Relaxed crystal structures

SnGeSe2 (P21/m), relaxed in r2SCAN:
{"group": "P2_1/m", "cell": {"a": 11.465, "b": 3.957, "c": 4.703, "beta": 90.34}, "sites": [["Sn", "2e", 0.1245, 0.25, 0.1158], ["Ge", "2e", 0.3758, 0.75, 0.6326], ["Se", "2e", 0.1568, 0.75, 0.5129], ["Se", "2e", 0.3578, 0.25, 0.9879]]}
